Relaxed surfaces of CdSnP2 (I-42d)

Miller indices refer to the conventional cell with roughly a = 5.9 Å, c = 11.6 Å. A slab's termination, or an adsorbate's site, needn't be the most stable one. Unless it was free, the lattice is the bulk crystal's, which may come from another functional.

A (110) slab with CO added as an adsorbate (1 C, 6 Cd, 1 O, 12 P and 6 Sn atoms), relaxed in r2SCAN+rVV10 with the first 12 atoms held:
26
Lattice="7.1294 0 0 -2.2308 6.7714 0 0 0 24.886" pbc="T T F"
P -1.127 5.93 5.56
P 3.591 2.639 5.892
Cd 3.275 0.12 6.412
Sn 5.808 3.681 6.412
Cd -2.112 6.647 7.865
P 0.127 2.452 8.019
Sn 2.491 3.338 8.04
P 2.581 5.856 8.152
P 3.658 2.47 10.119
P -0.965 5.909 10.095
Cd -1.057 3.334 10.166
Sn 1.422 6.721 10.219
P 2.627 5.86 12.244
Sn -2.139 6.727 12.167
P 0.084 2.47 12.293
Cd 2.52 3.284 12.268
Cd 3.598 0.106 14.209
P -0.966 5.814 14.23
Sn -1.051 3.269 14.428
P 3.645 2.607 14.455
Cd -0.012 0.338 15.963
P 2.691 5.637 16.24
P 0.036 2.718 16.624
Sn 2.642 2.958 16.845
C 2 6.261 17.626
O 1.51 6.64 18.6

A (110) slab with CO added as an adsorbate (1 C, 6 Cd, 1 O, 12 P and 6 Sn atoms), relaxed in r2SCAN+rVV10 with the first 12 atoms held:
26
Lattice="7.1294 0 0 -2.2308 6.7714 0 0 0 24.886" pbc="T T F"
P -1.127 5.93 5.56
P 3.591 2.639 5.892
Cd 3.275 0.12 6.412
Sn 5.808 3.681 6.412
Cd -2.112 6.647 7.865
P 0.127 2.452 8.019
Sn 2.491 3.338 8.04
P 2.581 5.856 8.152
P 3.658 2.47 10.119
P -0.965 5.909 10.095
Cd -1.057 3.334 10.166
Sn 1.422 6.721 10.219
Cd 2.508 3.335 12.221
Sn -2.144 6.718 12.166
P 0.096 2.467 12.268
P 2.6 5.911 12.291
P -0.978 5.858 14.22
Sn -1.067 3.343 14.342
P 3.694 2.465 14.377
Cd 1.458 6.659 14.516
Sn 2.256 3.712 15.979
Cd 6.964 0.102 16.077
P 0.04 2.669 16.497
P 2.465 5.963 16.814
C -0.996 6.022 18.071
O -0.76 5.718 19.128

A (110) slab (6 Cd, 12 P and 6 Sn atoms), relaxed in r2SCAN+rVV10 with the first 12 atoms held:
24
Lattice="7.1294 0 0 -2.2308 6.7714 0 0 0 24.886" pbc="T T F"
P -1.127 5.93 5.56
P 3.591 2.639 5.892
Cd 3.275 0.12 6.412
Sn 5.808 3.681 6.412
Cd -2.112 6.647 7.865
P 0.127 2.452 8.019
Sn 2.491 3.338 8.04
P 2.581 5.856 8.152
P 3.658 2.47 10.119
P -0.965 5.909 10.095
Cd -1.057 3.334 10.166
Sn 1.422 6.721 10.219
Cd 2.466 3.312 12.211
P 2.645 5.915 12.231
Sn -2.082 6.679 12.204
P 0.054 2.418 12.301
P -1.003 5.695 14.286
Sn 6.016 3.132 14.449
Cd 1.446 5.962 14.467
P 3.469 2.945 14.56
P 2.918 4.559 15.985
Cd 4.46 6.585 16.019
P -0.257 2.23 16.616
Sn 2.34 2.179 16.905
